Relaxed point defects in CaGa2O4 (P21/c)

Each is one defect in a periodic cell, named by the atoms that it adds and removes. Nearby atoms may have rearranged, and its site needn't be the most stable one. Unless it was free, the lattice is the bulk crystal's, which may come from another functional.

O in place of one Ga atom (Ca16Ga31O65, charge -2, atomic moments summing to 0.9 μB), loosely relaxed in r2SCAN:
112
Lattice="7.9676 -8.8062 -0.0122 -7.9676 -8.8062 0.0122 -7.0864 0 -10.5387" pbc="T T T"
O -4.992 -5.108 -10.159
O -4.995 -13.981 -10.111
O -13.375 -8.185 -10.035
O -5.194 -8.122 -9.965
O -11.227 -10.319 -9.913
O -3.148 -10.472 -9.833
O -6.104 -2.239 -9.828
O -6.122 -11.07 -9.719
Ga -4.812 -9.785 -9.396
Ga -1.533 -9.714 -9.364
Ca -3.474 -6.659 -9.443
Ga -12.861 -9.79 -9.262
Ga -9.613 -9.606 -9.336
Ca -6.984 -6.971 -9.312
Ca -7.138 -15.718 -9.235
Ga -9.09 -12.652 -9.147
Ga -9.068 -3.935 -9.107
Ga -5.863 -3.908 -9.09
Ga -5.835 -12.736 -9.041
Ca -11.498 -6.693 -8.968
O -7.505 -13.489 -8.688
O -7.47 -4.75 -8.721
O -1.462 -8.04 -8.553
O -9.5 -8.005 -8.41
O -2.34 -4.92 -8.278
O -1.004 -11.084 -8.249
O -9.104 -11.02 -8.246
O -2.326 -13.716 -8.141
O -4.376 -9.494 -7.555
O -5.471 -15.437 -7.545
O -12.334 -9.373 -7.534
O -5.395 -6.622 -7.543
O -5.222 -3.582 -7.351
O -5.147 -12.467 -7.344
O -7.115 -8.998 -7.11
O 0.825 -9.035 -7.146
Ca -3.102 -11.209 -6.898
Ga -0.846 -8.31 -6.792
Ca -3.102 -2.334 -6.807
Ga -8.759 -8.283 -6.711
Ga -5.444 -8.292 -6.706
Ga 2.434 -8.268 -6.663
Ca -7.37 -11.297 -6.612
Ga -1.811 -5.338 -6.552
Ca 0.548 -11.306 -6.518
Ga -1.816 -14.183 -6.403
Ga -5.058 -14.052 -6.375
Ga -5.08 -5.204 -6.421
O -0.657 -6.658 -6.037
O -8.592 -6.661 -5.881
O -1.214 -3.75 -5.759
O -3.451 -14.644 -5.704
O -1.203 -12.577 -5.684
O -9.627 -9.575 -5.713
O -1.685 -9.567 -5.741
O -3.421 -5.629 -5.726
O -6.105 -13.677 -4.915
O -5.255 -8.056 -4.879
O 2.605 -7.989 -4.876
O -3.746 -11.751 -4.758
O -5.996 -4.929 -4.813
O -3.727 -2.857 -4.658
O -6.543 -10.877 -4.489
O 1.423 -10.832 -4.416
Ga -2.138 -12.375 -4.087
Ga -2.094 -3.565 -4.134
Ga -5.372 -12.219 -4.034
Ga -5.365 -3.373 -3.99
Ga -9.465 -9.354 -3.904
Ga -1.58 -9.311 -3.922
Ca 0.289 -6.196 -3.883
Ga -6.202 -9.207 -3.823
Ga 1.665 -9.108 -3.791
Ca -3.985 -6.444 -3.711
Ca -7.763 -6.181 -3.701
Ca -3.997 -15.342 -3.482
O -7.875 -8.546 -3.4
O -0.002 -8.491 -3.426
O -2.01 -13.984 -3.211
O -1.978 -5.149 -3.17
O -1.699 -10.932 -3.013
O 5.325 -8.297 -2.973
O -2.743 -8.227 -2.978
O -1.565 -2.188 -3.008
O 1.992 -6.51 -2.46
O -4.862 -12.584 -2.293
O 2.8 -9.391 -2.274
O -5.853 -6.548 -2.281
O -4.902 -3.8 -2.248
O -5.567 -9.533 -2.072
O 0.226 -13.11 -1.917
O 0.364 -4.117 -1.85
Ca -3.602 -10.871 -1.52
Ca 4.476 -10.932 -1.48
Ga 1.972 -5.021 -1.461
Ga -1.266 -4.864 -1.455
Ca 0.203 -1.852 -1.463
Ga -1.55 -13.946 -1.374
Ga 1.868 -13.726 -1.384
O 1.996 -9.934 -1.295
Ga -2.19 -7.837 -1.253
Ga 5.958 -7.805 -1.304
Ca -0.168 -10.955 -1.238
Ga -5.459 -7.933 -1.134
O -0.541 -15.516 -0.965
O 4.853 -6.371 -0.852
O -1.007 -6.542 -0.768
O 6.308 -9.45 -0.5
O -3.809 -7.381 -0.504
O -2.06 -12.406 -0.428
O -1.672 -9.418 -0.427
O -2.2 -3.719 -0.376

O in place of one Ga atom (Ca16Ga31O65, charge -4, atomic moments summing to 0.9 μB), loosely relaxed in r2SCAN:
112
Lattice="7.9676 -8.8062 -0.0122 -7.9676 -8.8062 0.0122 -7.0864 0 -10.5387" pbc="T T T"
O -4.848 -13.965 -10.152
O -11.376 -10.443 -10.234
O -3.29 -10.272 -10.057
O -13.534 -8.264 -10.105
O -5.516 -8.29 -10.11
O -4.902 -5.16 -10.078
O -6.064 -11.248 -9.833
O -6.176 -2.277 -9.666
Ga -9.907 -9.657 -9.378
Ga -1.665 -9.691 -9.373
Ga -4.935 -9.903 -9.327
Ga -12.865 -9.81 -9.274
Ga -9.137 -12.698 -9.218
Ga -9.184 -3.982 -9.15
Ca -7.263 -7.06 -9.143
Ga -5.867 -3.978 -9.067
Ga -5.817 -12.943 -8.958
Ca -3.574 -6.808 -9.023
Ca -7.143 -15.89 -8.914
O -7.57 -13.517 -8.726
Ca -11.539 -6.937 -8.74
O -7.529 -4.727 -8.738
O -9.326 -8.051 -8.594
O -1.653 -8.07 -8.474
O -9.253 -11.07 -8.324
O -1.305 -11.14 -8.282
O -2.347 -4.995 -8.3
O -2.37 -13.83 -8.189
O -11.738 -9.281 -7.938
O -5.428 -14.901 -7.746
O -4.384 -9.361 -7.621
O -5.469 -6.63 -7.554
O 0.741 -9.101 -7.5
O -5.322 -12.17 -7.281
O -5.185 -3.631 -7.337
O -7.199 -8.932 -7.171
Ga -0.778 -8.404 -6.819
Ga -8.971 -8.262 -6.758
Ca -3.117 -2.281 -6.791
Ca 0.534 -11.225 -6.74
Ca -3.188 -11.144 -6.709
Ga -5.559 -8.29 -6.685
Ca -7.531 -11.195 -6.644
Ga -1.744 -5.397 -6.593
Ga -1.894 -14.189 -6.44
Ga -5.161 -13.82 -6.36
Ga -5.005 -5.242 -6.432
O -10.564 -7.269 -6.155
O -0.564 -6.706 -6.125
O -8.417 -6.557 -6.034
O -3.365 -5.831 -5.82
O -1.212 -3.809 -5.793
O -1.183 -12.569 -5.708
O -9.417 -9.753 -5.699
O -1.703 -9.556 -5.708
O -3.498 -13.734 -5.504
O -5.317 -8.044 -4.882
O -6.123 -13.623 -4.799
O -5.838 -5.032 -4.789
O 2.336 -7.836 -4.687
O 1.505 -10.938 -4.628
O -3.633 -2.896 -4.638
O -6.632 -10.836 -4.502
O -3.779 -11.327 -4.423
Ga -2.258 -12.458 -4.174
Ca 0.531 -6.52 -4.066
Ga -1.985 -3.599 -4.128
Ca -3.858 -15.531 -4.024
Ga -5.409 -12.119 -3.99
Ga -5.299 -3.411 -4.042
Ga -9.419 -9.387 -3.902
Ga -1.585 -9.443 -3.88
Ga 1.703 -9.28 -3.857
Ca -7.653 -6.125 -3.852
Ga -6.278 -9.179 -3.812
Ca -3.939 -6.508 -3.732
O -7.924 -8.404 -3.442
O -0.004 -8.707 -3.292
O -1.984 -14.058 -3.199
O -1.912 -5.201 -3.191
O -1.543 -11.109 -3.042
O 5.246 -8.429 -2.97
O -1.464 -2.215 -2.996
O -2.78 -8.356 -2.938
O -4.903 -12.597 -2.272
O -5.842 -6.576 -2.271
O -4.805 -3.834 -2.315
O 1.999 -6.567 -2.207
O 2.373 -9.647 -2.112
O -5.666 -9.542 -2.098
O 0.382 -13.097 -1.979
Ca -3.536 -10.847 -1.726
Ca 4.453 -10.882 -1.605
O 0.357 -4.112 -1.637
Ga -1.289 -13.768 -1.483
Ga 2.02 -13.728 -1.379
Ga -1.273 -4.935 -1.446
Ga 1.986 -4.939 -1.353
Ca 0.039 -10.763 -1.346
Ca 0.194 -1.847 -1.29
Ga 2.462 -8.036 -1.193
Ga -2.221 -7.933 -1.198
Ga 5.754 -7.902 -1.244
Ga -5.478 -7.972 -1.105
O -1.036 -15.416 -0.71
O -1.038 -6.614 -0.744
O 4.108 -7.433 -0.586
O -2.134 -12.482 -0.503
O 6.318 -9.505 -0.463
O -1.73 -9.544 -0.446
O -3.839 -7.498 -0.424
O -2.282 -3.775 -0.427

O in place of one Ga atom (Ca16Ga31O65, charge +2, atomic moments summing to 0.8 μB), loosely relaxed in r2SCAN:
112
Lattice="7.9676 -8.8062 -0.0122 -7.9676 -8.8062 0.0122 -7.0864 0 -10.5387" pbc="T T T"
O -4.957 -14.01 -10.114
O -13.412 -8.174 -10.054
O -5.463 -8.191 -10.105
O -11.25 -10.203 -10.002
O -3.252 -10.227 -10.042
O -5.083 -5.252 -10.018
O -6.105 -11.042 -9.833
O -6.098 -2.256 -9.735
Ga -9.584 -9.644 -9.426
Ga -1.617 -9.628 -9.413
Ga -4.883 -9.779 -9.332
Ga -9.137 -12.723 -9.183
Ga -5.809 -12.714 -9.153
Ga -12.865 -9.764 -9.244
Ca -7.159 -6.869 -9.227
Ga -9.131 -3.882 -9.152
Ca -7.16 -15.703 -9.137
Ca -11.473 -6.78 -9.049
Ca -3.555 -6.781 -8.984
Ga -5.873 -3.925 -9.015
O -7.472 -13.387 -8.652
O -7.543 -4.633 -8.587
O -9.359 -8.039 -8.506
O -1.48 -8.014 -8.497
O -9.167 -11.061 -8.322
O -1.193 -11.035 -8.293
O -2.37 -13.762 -8.215
O -2.297 -5.006 -8.248
O -4.331 -9.306 -7.624
O -12.308 -9.289 -7.535
O -5.53 -6.659 -7.504
O -5.316 -15.333 -7.414
O -5.098 -12.323 -7.436
O -5.176 -3.625 -7.311
O 0.868 -8.952 -7.179
Ca -7.412 -11.452 -6.856
Ca -3.081 -11.054 -6.879
O -7.131 -9.157 -6.934
Ga -0.816 -8.284 -6.771
Ca -3.127 -2.318 -6.811
Ca 0.549 -11.274 -6.662
Ga -8.792 -8.362 -6.745
Ga -5.521 -8.303 -6.637
Ga 2.467 -8.215 -6.613
Ga -1.713 -14.122 -6.53
Ga -4.841 -13.85 -6.468
Ga -1.771 -5.364 -6.507
Ga -5.046 -5.25 -6.407
O -8.615 -6.681 -5.997
O -0.554 -6.645 -5.982
O -1.284 -12.471 -5.762
O -1.691 -9.546 -5.762
O -3.398 -5.831 -5.798
O -1.176 -3.755 -5.778
O -9.791 -9.505 -5.717
O -3.319 -14.165 -5.494
O -5.873 -13.352 -4.823
O -5.237 -8.126 -4.831
O 2.515 -7.917 -4.796
O -5.937 -5.045 -4.79
O -6.308 -11.045 -4.729
O -3.678 -2.938 -4.674
O 1.497 -10.929 -4.578
O -4.061 -11.63 -4.501
Ga -2.194 -12.583 -4.156
O -5.439 -12.084 -4.202
Ga -2.027 -3.571 -4.141
Ga -5.323 -3.456 -4.036
Ga -9.517 -9.366 -3.918
Ga -1.589 -9.398 -3.944
Ca -7.653 -6.359 -3.905
Ga -6.141 -9.298 -3.796
Ga 1.737 -9.284 -3.82
Ca 0.18 -6.421 -3.789
Ca -3.972 -6.441 -3.68
Ca -3.948 -15.284 -3.534
O -7.838 -8.686 -3.531
O 0.028 -8.718 -3.333
O -1.845 -14.087 -3.172
O -1.855 -5.173 -3.206
O -1.811 -11.076 -3.147
O 5.318 -8.254 -2.98
O -2.693 -8.243 -3.031
O -1.533 -2.189 -3.016
O -5.981 -6.622 -2.264
O 1.954 -6.609 -2.283
O -4.792 -3.921 -2.313
O -5.594 -9.651 -2.068
O 2.424 -9.601 -2.113
O -4.446 -13.036 -2.025
O 0.387 -12.91 -1.776
O 0.474 -4.109 -1.815
Ca -3.56 -10.878 -1.562
Ca 4.441 -10.917 -1.601
Ca 0.146 -10.629 -1.451
Ga -1.216 -4.848 -1.476
Ga 1.979 -13.771 -1.395
Ga -1.241 -13.703 -1.442
Ga -2.171 -7.85 -1.295
Ga 1.968 -5.03 -1.289
Ca 0.128 -1.851 -1.327
Ga 2.508 -8.007 -1.175
Ga 5.786 -7.829 -1.233
Ga -5.462 -8.005 -1.148
O -0.953 -6.553 -0.832
O -0.972 -15.36 -0.7
O 4.124 -7.258 -0.658
O -3.812 -7.345 -0.631
O -2.281 -12.549 -0.458
O -1.662 -9.48 -0.545
O 6.346 -9.429 -0.487
O -2.141 -3.669 -0.427

Ca in place of one O atom (Ca17Ga32O63, charge +2), loosely relaxed in r2SCAN:
112
Lattice="7.9676 -8.8062 -0.0122 -7.9676 -8.8062 0.0122 -7.0864 0 -10.5387" pbc="T T T"
O -3.104 -10.082 -10.261
O -11.292 -9.803 -10.311
O -5.059 -14.06 -10.054
O -5.433 -8.225 -10.065
O -13.392 -8.149 -10.078
O -5.011 -5.243 -10.135
O -5.913 -11.148 -9.907
O -5.974 -2.352 -9.756
Ga -1.479 -9.736 -9.452
Ga -4.743 -9.829 -9.43
Ga -9.624 -9.59 -9.431
Ga -12.88 -9.76 -9.277
Ga -9.182 -12.68 -9.175
Ga -9.023 -3.956 -9.195
Ca -7.151 -6.996 -9.067
Ca -3.556 -6.804 -9.123
Ga -5.798 -12.739 -9.035
Ca -11.529 -6.723 -8.965
Ga -5.748 -4.024 -8.995
Ca -7.396 -15.58 -8.822
O -7.526 -13.277 -8.581
O -1.483 -8.122 -8.531
O -7.44 -4.646 -8.51
O -9.489 -8.033 -8.442
O -2.312 -13.749 -8.273
O -1.188 -11.118 -8.295
O -9.401 -11.042 -8.324
O -2.271 -5.096 -8.31
O -4.305 -9.5 -7.661
O -12.332 -9.419 -7.557
O -5.507 -15.501 -7.477
O -5.332 -6.717 -7.521
O -5.143 -12.479 -7.308
O -5.05 -3.707 -7.288
O -7.104 -9.041 -7.204
O 0.789 -9.184 -7.127
Ca -3.134 -11.223 -6.753
Ga -0.894 -8.465 -6.778
Ca 0.591 -11.502 -6.687
Ca -7.458 -11.333 -6.73
Ga -5.433 -8.399 -6.699
Ga 2.383 -8.37 -6.657
Ga -8.766 -8.346 -6.746
Ga -1.798 -14.212 -6.561
Ga -1.729 -5.409 -6.57
Ca -3.134 -2.324 -6.65
Ga -5.044 -14.084 -6.378
Ga -4.907 -5.335 -6.389
O -0.475 -6.724 -6.284
O -8.514 -6.654 -6.092
O -3.397 -14.655 -5.763
O -1.181 -3.807 -5.793
O -1.203 -12.671 -5.673
O -9.625 -9.585 -5.703
O -1.87 -9.555 -5.691
O -3.273 -5.788 -5.666
O -5.216 -8.127 -4.892
O -5.958 -13.847 -4.789
O 2.477 -8.107 -4.844
O -5.795 -5.082 -4.777
O 1.486 -11.06 -4.572
O -6.575 -10.872 -4.629
O -3.785 -11.762 -4.504
O -3.578 -2.874 -4.42
Ga -2.138 -12.49 -4.089
Ca 0.339 -6.464 -4.104
Ca -7.69 -6.047 -4.071
Ga -1.92 -3.679 -4.098
Ga -5.5 -12.233 -4.02
Ga -5.263 -3.493 -3.978
Ga -9.442 -9.419 -3.896
Ga -1.674 -9.447 -3.873
Ga -6.245 -9.23 -3.877
Ga 1.61 -9.388 -3.836
Ca -4.025 -15.461 -3.68
O -7.912 -8.382 -3.579
Ca -3.938 -6.525 -3.61
O -0.059 -8.654 -3.476
O -1.716 -5.274 -3.167
O -2.076 -14.091 -3.143
O -1.597 -11.098 -2.996
O -1.291 -2.263 -3.039
O 5.224 -8.506 -2.927
O -2.848 -8.456 -2.818
O 1.898 -6.584 -2.36
O -5.477 -12.384 -2.166
O -4.832 -3.96 -2.232
O 2.254 -9.631 -2.107
O -5.806 -9.534 -2.061
O -5.875 -6.755 -2.126
O 0.334 -13.218 -1.934
Ca -3.626 -11.016 -1.674
Ca 4.515 -11.001 -1.739
Ga -0.919 -4.979 -1.453
Ga -1.369 -13.77 -1.448
Ca 0.13 -10.818 -1.396
Ca -7.638 -7.986 -1.351
Ga 1.553 -5.015 -1.381
Ca 0.314 -2.303 -1.366
Ga 1.989 -13.867 -1.334
Ga 2.314 -7.991 -1.23
Ga 5.516 -7.965 -1.176
Ga -2.033 -7.894 -1.215
Ga -4.986 -8.195 -1.015
O 3.958 -7.215 -0.789
O -0.835 -6.656 -0.675
O -1.229 -15.414 -0.607
O -3.603 -7.131 -0.55
O -2.24 -12.498 -0.456
O 6.584 -9.387 -0.505
O -1.911 -3.686 -0.479
O -1.515 -9.496 -0.422

Ca in place of one O atom (Ca17Ga32O63, charge +4), loosely relaxed in r2SCAN:
112
Lattice="7.9676 -8.8062 -0.0122 -7.9676 -8.8062 0.0122 -7.0864 0 -10.5387" pbc="T T T"
O -11.023 -9.534 -10.46
O -3.313 -9.648 -10.275
O -13.278 -8.137 -10.262
O -5.465 -8.086 -10.075
O -5.008 -5.187 -10.087
O -5.721 -2.26 -10.09
O -5.028 -14.064 -10.024
O -5.94 -11.105 -9.865
Ga -12.614 -9.698 -9.46
Ga -9.408 -9.475 -9.459
Ca -7.227 -6.789 -9.401
Ga -4.932 -9.706 -9.318
Ga -1.716 -9.522 -9.314
Ca -7.15 -15.616 -9.192
Ga -9.174 -12.666 -9.218
O -7.435 -4.38 -9.193
Ga -9.202 -3.82 -9.171
Ga -5.808 -12.723 -9.033
Ga -5.673 -3.805 -9.043
Ca -11.487 -6.76 -8.907
Ca -3.616 -6.807 -8.765
O -7.529 -13.33 -8.662
O -9.365 -10.987 -8.415
O -9.454 -7.953 -8.407
O -1.518 -7.942 -8.379
O -1.463 -11.026 -8.284
O -10.114 -5.085 -8.256
O -2.326 -4.953 -8.291
O -12.257 -9.374 -7.702
O -4.364 -9.299 -7.607
O -5.776 -6.609 -7.562
O -5.538 -15.521 -7.538
O -5.172 -12.48 -7.284
O -5.253 -3.592 -7.27
O -7.222 -9.195 -7.171
O 0.785 -9.134 -7.154
Ga 2.419 -8.4 -6.752
Ga -5.684 -8.298 -6.754
Ca -7.511 -11.421 -6.687
Ga -8.799 -8.336 -6.699
Ga -0.82 -8.308 -6.689
Ca -3.134 -2.262 -6.665
Ca -3.257 -11.092 -6.596
Ga -1.811 -5.405 -6.562
Ga -1.774 -14.241 -6.491
Ca 0.392 -11.292 -6.461
Ga -5.14 -5.271 -6.453
Ga -5.102 -14.123 -6.407
O -3.487 -6.068 -6.143
O -3.433 -14.737 -5.902
O -8.55 -6.697 -5.893
O -0.637 -6.665 -5.899
O -1.357 -3.778 -5.767
O -1.349 -12.598 -5.719
O -1.645 -9.622 -5.664
O -9.661 -9.56 -5.598
O 2.64 -8.289 -4.94
O -5.502 -8.111 -4.947
O -5.934 -13.988 -4.751
O -5.74 -5.099 -4.716
O -6.564 -11.053 -4.582
O 1.419 -11.133 -4.363
O -3.668 -2.718 -4.394
O -3.788 -11.754 -4.34
Ga -2.045 -3.563 -4.069
Ga -2.101 -12.483 -4.041
Ga -5.473 -12.392 -3.958
Ca -3.962 -6.728 -4.011
Ca -3.915 -15.615 -3.897
Ga -6.237 -9.395 -3.883
Ca -7.516 -6.366 -3.855
Ga -5.235 -3.534 -3.863
Ga -9.427 -9.475 -3.784
Ga -1.517 -9.454 -3.849
Ga 1.747 -9.408 -3.812
Ca 0.305 -6.453 -3.785
O 0.085 -8.689 -3.316
O -7.859 -8.622 -3.312
O -2.216 -5.22 -3.279
O -2.056 -14.093 -3.136
O -1.555 -11.08 -2.943
O -2.679 -8.356 -2.89
O -1.28 -2.339 -2.876
O 5.225 -8.515 -2.814
O -5.748 -6.684 -2.262
O 2.164 -6.743 -2.3
O -5.406 -9.52 -2.219
O -5.444 -12.667 -2.091
O 2.421 -9.698 -2.098
O -4.597 -4.092 -2.105
O 0.447 -13.063 -1.909
Ca -3.663 -11.006 -1.765
Ca 4.52 -10.745 -1.673
Ga -1.245 -13.709 -1.49
Ga -2.813 -5.165 -1.499
Ca 0.244 -10.71 -1.439
Ga -1.797 -7.746 -1.374
Ga 1.982 -13.91 -1.314
Ga -4.926 -8.002 -1.203
Ga 5.702 -7.737 -1.187
O -0.895 -6.14 -1.17
Ga 2.87 -5.422 -1.183
Ca -7.544 -9.413 -1.139
Ga 2.617 -8.155 -1.092
Ca -0.032 -3.98 -1.026
O -0.889 -15.398 -0.82
O -3.453 -6.817 -0.736
O 4.107 -6.894 -0.632
O -2.324 -12.575 -0.507
O -2.367 -3.701 -0.473
O 6.346 -9.28 -0.329
O -1.151 -9.086 -0.308

Ca in place of one O atom (Ca17Ga32O63, charge +3, atomic moments summing to 0.7 μB), loosely relaxed in r2SCAN:
112
Lattice="7.9676 -8.8062 -0.0122 -7.9676 -8.8062 0.0122 -7.0864 0 -10.5387" pbc="T T T"
O -3.109 -10.024 -10.294
O -11.25 -9.788 -10.343
O -5.037 -14.055 -10.052
O -5.428 -8.225 -10.07
O -13.34 -8.139 -10.089
O -5.072 -5.264 -10.088
O -5.898 -11.155 -9.909
O -5.937 -2.351 -9.768
Ga -1.488 -9.724 -9.46
Ga -4.743 -9.833 -9.425
Ga -9.593 -9.585 -9.438
Ga -12.839 -9.755 -9.301
Ga -9.197 -12.677 -9.191
Ga -9.029 -3.941 -9.155
Ca -3.542 -6.841 -9.103
Ga -5.794 -12.746 -9.033
Ca -7.136 -7.001 -9.044
Ca -11.53 -6.734 -8.967
Ga -5.763 -3.994 -8.955
Ca -7.419 -15.567 -8.815
O -7.534 -13.268 -8.604
O -1.494 -8.117 -8.529
O -7.447 -4.634 -8.493
O -9.481 -8.025 -8.448
O -2.318 -13.757 -8.281
O -1.221 -11.104 -8.291
O -9.404 -11.04 -8.333
O -2.282 -5.098 -8.323
O -4.299 -9.495 -7.662
O -12.323 -9.408 -7.574
O -5.524 -15.501 -7.485
O -5.318 -6.714 -7.515
O -5.16 -12.479 -7.291
O -5.052 -3.696 -7.265
O -7.106 -9.018 -7.224
O 0.777 -9.196 -7.117
Ca -7.467 -11.315 -6.764
Ga -0.905 -8.47 -6.78
Ca 0.556 -11.492 -6.652
Ca -3.163 -11.215 -6.708
Ga -5.433 -8.4 -6.698
Ga 2.376 -8.376 -6.679
Ga -8.769 -8.331 -6.746
Ca -3.136 -2.304 -6.658
Ga -1.811 -14.212 -6.562
Ga -1.729 -5.402 -6.585
Ga -5.059 -14.095 -6.381
Ga -4.898 -5.332 -6.383
O -0.481 -6.724 -6.303
O -8.516 -6.639 -6.088
O -3.409 -14.663 -5.773
O -1.175 -3.799 -5.813
O -1.262 -12.651 -5.678
O -9.62 -9.572 -5.698
O -1.868 -9.56 -5.681
O -3.261 -5.773 -5.656
O -5.21 -8.149 -4.893
O 2.466 -8.116 -4.86
O -5.951 -13.876 -4.77
O -5.785 -5.101 -4.766
O 1.47 -11.085 -4.553
O -6.597 -10.868 -4.649
O -3.822 -11.758 -4.379
O -3.584 -2.86 -4.424
Ga -2.155 -12.508 -4.068
Ca 0.345 -6.501 -4.143
Ca -7.69 -6.05 -4.061
Ga -1.918 -3.648 -4.131
Ga -5.562 -12.243 -4.028
Ga -5.259 -3.509 -3.976
Ga -1.657 -9.469 -3.866
Ga -9.428 -9.412 -3.89
Ga 1.611 -9.404 -3.855
Ga -6.245 -9.24 -3.869
Ca -4.009 -15.496 -3.713
O -7.905 -8.38 -3.558
Ca -3.958 -6.568 -3.642
O -0.048 -8.67 -3.456
O -1.668 -5.253 -3.196
O -2.076 -14.114 -3.139
O -1.588 -11.115 -2.987
O -1.29 -2.266 -3.039
O 5.216 -8.533 -2.91
O -2.827 -8.469 -2.814
O 1.867 -6.61 -2.353
O -5.669 -12.379 -2.15
O -4.813 -3.948 -2.225
O 2.289 -9.642 -2.133
O -5.774 -9.535 -2.064
O -5.841 -6.752 -2.124
O 0.342 -13.231 -1.931
Ca 4.466 -10.909 -1.804
Ca -3.661 -11.014 -1.724
Ga -1.367 -13.767 -1.444
Ca 0.153 -10.837 -1.407
Ga -1.14 -5.032 -1.439
Ga 2.006 -13.863 -1.331
Ca -7.607 -7.969 -1.332
Ga 1.694 -5.103 -1.331
Ca 0.268 -2.293 -1.332
Ga 2.34 -8.031 -1.225
Ga -1.991 -7.923 -1.221
Ga 5.523 -7.943 -1.17
Ga -4.939 -8.179 -1.029
O 3.953 -7.175 -0.813
O -0.767 -6.649 -0.717
O -1.222 -15.409 -0.6
O -3.539 -7.107 -0.569
O -2.282 -12.505 -0.474
O 6.596 -9.371 -0.498
O -1.846 -3.648 -0.459
O -1.438 -9.476 -0.397

Ca in place of one Ga atom (Ca17Ga31O64, charge -1), loosely relaxed in r2SCAN:
112
Lattice="7.9676 -8.8062 -0.0122 -7.9676 -8.8062 0.0122 -7.0864 0 -10.5387" pbc="T T T"
O -3.344 -9.942 -10.211
O -4.9 -13.98 -10.116
O -5.002 -5.16 -10.101
O -13.403 -8.194 -10.038
O -11.207 -10.296 -9.937
O -5.57 -8.15 -9.875
O -6.032 -11.106 -9.807
O -6.109 -2.223 -9.731
Ga -1.689 -9.595 -9.453
Ga -9.555 -9.652 -9.37
Ca -7.214 -15.786 -9.159
Ga -9.05 -12.687 -9.162
Ga -12.834 -9.778 -9.248
Ga -4.949 -9.732 -9.243
Ga -9.141 -3.9 -9.176
Ga -5.795 -12.766 -9.075
Ca -7.209 -6.865 -9.119
Ca -3.569 -6.692 -9.061
Ga -5.817 -3.909 -9.074
Ca -11.514 -6.787 -8.957
O -7.454 -13.485 -8.668
O -7.505 -4.536 -8.585
O -1.544 -8.014 -8.483
O -1.335 -11.034 -8.352
O -9.437 -8.051 -8.434
O -9.077 -11.048 -8.256
O -2.282 -4.933 -8.258
O -2.291 -13.824 -8.248
O -5.489 -15.443 -7.53
O -4.365 -9.409 -7.51
O -12.312 -9.326 -7.529
O -5.491 -6.622 -7.473
O -5.115 -12.442 -7.362
O -5.113 -3.622 -7.364
O 0.803 -9.037 -7.233
O -7.132 -9.09 -7.022
Ca 0.535 -11.383 -6.828
Ca -3.119 -11.142 -6.768
Ga -0.86 -8.336 -6.779
Ca -3.101 -2.326 -6.796
Ga -8.793 -8.349 -6.696
Ga 2.398 -8.283 -6.651
Ca -7.352 -11.383 -6.618
Ga -5.521 -8.274 -6.609
Ga -1.773 -14.195 -6.505
Ga -1.757 -5.359 -6.53
Ga -5.023 -14.043 -6.415
Ga -5.021 -5.206 -6.384
O -0.566 -6.672 -6.069
O -8.536 -6.67 -5.993
O -3.4 -14.657 -5.779
O -1.221 -12.574 -5.777
O -3.371 -5.791 -5.777
O -1.193 -3.754 -5.765
O -9.75 -9.516 -5.657
O -1.729 -9.536 -5.704
O -5.973 -13.75 -4.864
O 1.437 -11.013 -4.818
O -5.374 -8.027 -4.793
O 2.489 -8.049 -4.837
O -5.905 -5.014 -4.777
O -3.708 -11.758 -4.682
O -3.693 -2.911 -4.66
O -6.522 -10.922 -4.504
Ga -2.057 -12.381 -4.127
Ga -2.046 -3.571 -4.128
Ga -5.347 -12.229 -3.991
Ca 0.364 -6.345 -3.959
Ga -5.361 -3.384 -3.985
Ga 1.651 -9.429 -3.923
Ga -1.571 -9.321 -3.891
Ca -7.623 -6.27 -3.875
Ga -9.574 -9.327 -3.841
Ga -6.282 -9.257 -3.782
Ca -3.983 -6.383 -3.66
Ca -3.99 -15.247 -3.637
O -7.955 -8.552 -3.383
O 0.063 -8.629 -3.376
O -1.896 -13.985 -3.2
O -1.842 -5.177 -3.212
O -1.601 -10.977 -3.016
O -2.717 -8.217 -2.965
O -1.566 -2.182 -2.992
O 5.153 -8.316 -2.89
O 2.317 -10.168 -2.37
O 2.004 -6.447 -2.425
O -4.678 -4.083 -2.37
O -4.789 -12.635 -2.274
O -5.934 -6.632 -2.252
O -5.604 -9.601 -2.057
O 0.455 -12.97 -1.939
O 0.402 -4.052 -1.73
Ca 4.413 -10.985 -1.646
Ga -1.207 -13.694 -1.476
Ca -3.527 -10.885 -1.535
Ga -1.23 -4.854 -1.474
Ga 2.024 -13.786 -1.392
Ca 0.119 -10.722 -1.383
Ga 1.995 -4.953 -1.392
Ca 0.145 -1.806 -1.353
Ca 2.623 -8.206 -1.246
Ga -2.177 -7.829 -1.23
Ga 5.819 -7.746 -1.214
Ga -5.453 -8 -1.128
O -0.797 -15.351 -0.816
O -1.029 -6.507 -0.701
O 4.332 -6.924 -0.598
O -1.63 -9.438 -0.471
O -3.819 -7.393 -0.523
O -2.043 -12.428 -0.441
O 6.397 -9.356 -0.447
O -2.214 -3.682 -0.438
